Relaxed surfaces of LiGaZn2Se4 (I-42m)

Miller indices refer to the conventional cell with roughly a = 5.7 Å, c = 11.2 Å. A slab's termination, or an adsorbate's site, needn't be the most stable one. Unless it was free, the lattice is the bulk crystal's, which may come from another functional.

A (110) slab (3 Ga, 3 Li, 12 Se and 6 Zn atoms), relaxed in r2SCAN+rVV10 with the first 8 atoms held:
24
Lattice="6.8562 0 0 -2.1008 6.5265 0 0 0 24.2035" pbc="T T F"
Zn 3.428 0 11.117
Se 3.496 2.448 11.068
Zn -1.05 3.263 11.117
Se -0.982 5.711 11.166
Ga 0 0 13.136
Se 0.041 2.407 13.136
Li 2.378 3.263 13.136
Se 2.477 5.75 13.136
Se -1.009 5.731 6.688
Se 3.447 2.484 7.068
Zn 3.057 0.111 7.541
Zn 5.587 3.583 7.541
Li -2.002 6.454 8.893
Se 0.113 2.431 9.127
Ga 2.379 3.262 9.073
Se 2.476 5.675 9.127
Se -0.964 5.698 15.086
Se 3.508 2.44 15.223
Zn -1.017 3.242 15.201
Zn 1.357 6.502 15.201
Ga 2.019 3.525 16.704
Li 6.743 0.082 17.012
Se 0.002 2.571 17.305
Se 2.309 5.737 17.305

A (102) slab (6 Ga, 6 Li, 24 Se and 12 Zn atoms), relaxed in r2SCAN+rVV10:
48
Lattice="5.71 0 0 0 15.9136 0 0 0 24.0521" pbc="T T F"
Se 4.471 5.988 6.711
Se 4.113 2.068 6.754
Se 4.301 9.856 7.013
Se 4.169 13.779 6.966
Li 5.477 0.032 7.161
Zn 5.377 3.877 7.486
Ga 5.43 7.871 7.602
Zn 5.413 11.912 7.66
Li 2.966 5.847 8.78
Zn 3.014 1.871 8.851
Zn 2.898 9.896 9.047
Ga 2.938 13.911 8.986
Se 1.506 15.832 9.009
Se 1.485 3.867 9.06
Se 1.5 7.88 9.133
Se 1.543 11.895 9.151
Se 4.381 1.891 10.934
Se 4.377 5.815 10.94
Ga 0.078 3.833 11.01
Se 4.29 13.846 11.001
Zn 0.082 15.792 11.01
Se 4.312 9.782 11.063
Zn 0.063 7.815 11.171
Li 0.044 11.835 11.156
Li 2.899 1.791 12.896
Zn 2.918 5.811 12.881
Se 1.457 3.844 12.989
Ga 2.933 9.793 13.043
Zn 2.937 13.748 13.042
Se 1.522 7.811 13.112
Se 1.526 11.735 13.118
Se 1.435 15.694 13.052
Se 4.398 1.731 14.901
Se 4.355 5.747 14.919
Zn 0.043 3.73 15.005
Se 4.34 9.759 14.992
Se 4.361 13.708 15.043
Ga 0.083 15.628 15.066
Zn 0.159 11.755 15.201
Li 0.111 7.779 15.272
Zn 2.558 1.714 16.392
Ga 2.575 5.755 16.451
Zn 2.522 9.749 16.566
Li 2.622 13.595 16.891
Se 1.446 3.77 17.039
Se 1.314 15.761 17.086
Se 1.616 7.639 17.341
Se 1.258 11.558 17.298

A (101) slab (6 Ga, 6 Li, 24 Se and 12 Zn atoms), relaxed in r2SCAN+rVV10 with the first 22 atoms held:
48
Lattice="6.8562 0 0 -2.1008 10.3829 0 0 0 29.2878" pbc="T T F"
Se -0.041 1.627 11.44
Se 2.337 6.819 11.44
Li 4.479 1.089 12.106
Li 0 6.28 12.106
Se 3.36 3.21 12.772
Se -1.119 8.401 12.772
Zn 1.05 2.659 13.375
Zn 3.428 7.851 13.375
Se -0.099 4.717 14.04
Se 2.278 9.909 14.04
Ga 4.479 4.229 14.644
Ga 0 9.421 14.644
Se 0.982 1.082 15.248
Se 3.36 6.273 15.248
Zn 5.529 0.608 15.913
Zn 1.05 5.799 15.913
Se 4.437 2.716 16.516
Se -0.041 7.908 16.516
Li 2.101 2.178 17.182
Li 4.479 7.369 17.182
Se 0.982 4.299 17.848
Se 3.36 9.49 17.848
Li 6.704 0.101 7.3
Se 5.733 2.289 7.602
Se 1.326 7.357 7.559
Zn 3.75 1.841 8.828
Se 2.287 3.725 8.824
Zn -0.613 6.89 8.752
Se 4.684 8.751 8.981
Ga 0.077 3.095 9.512
Ga 2.354 8.222 9.469
Se 5.731 5.1 10.221
Se 1.265 10.313 10.192
Zn 3.356 4.702 10.798
Zn -1.066 9.922 10.857
Zn 1.07 8.955 18.423
Zn 5.576 3.679 18.495
Se 1.965 0.586 19.112
Se 4.307 5.74 19.059
Ga 6.502 0.17 19.774
Ga 2.03 5.211 19.82
Se 0.939 7.348 20.305
Zn 3.114 2.165 20.516
Se 5.512 2.235 20.468
Zn -1.467 7.264 20.489
Se 2.016 3.855 21.702
Se 4.575 9.112 21.704
Li 2.276 8.428 22.012

A (001) slab (3 Ga, 3 Li, 12 Se and 6 Zn atoms), relaxed in r2SCAN+rVV10:
24
Lattice="5.71 0 0 0 5.71 0 0 0 30.6839" pbc="T T F"
Zn 0 2.855 8.231
Se 4.043 1.352 8.316
Se 1.667 4.358 8.316
Li 0 0 9.725
Ga 2.855 2.855 9.799
Se 1.44 1.467 11.181
Se 4.27 4.243 11.181
Zn 2.855 0 12.552
Zn 0 2.855 12.587
Se 4.311 1.389 13.958
Se 1.399 4.321 13.958
Ga 0 0 15.342
Li 2.855 2.855 15.342
Se 1.399 1.389 16.725
Se 4.311 4.321 16.725
Zn 2.855 0 18.132
Zn 0 2.855 18.096
Se 4.27 1.467 19.503
Se 1.44 4.243 19.503
Ga 2.855 2.855 20.885
Li 0 0 20.959
Se 1.667 1.352 22.368
Se 4.043 4.358 22.368
Zn 0 2.855 22.453
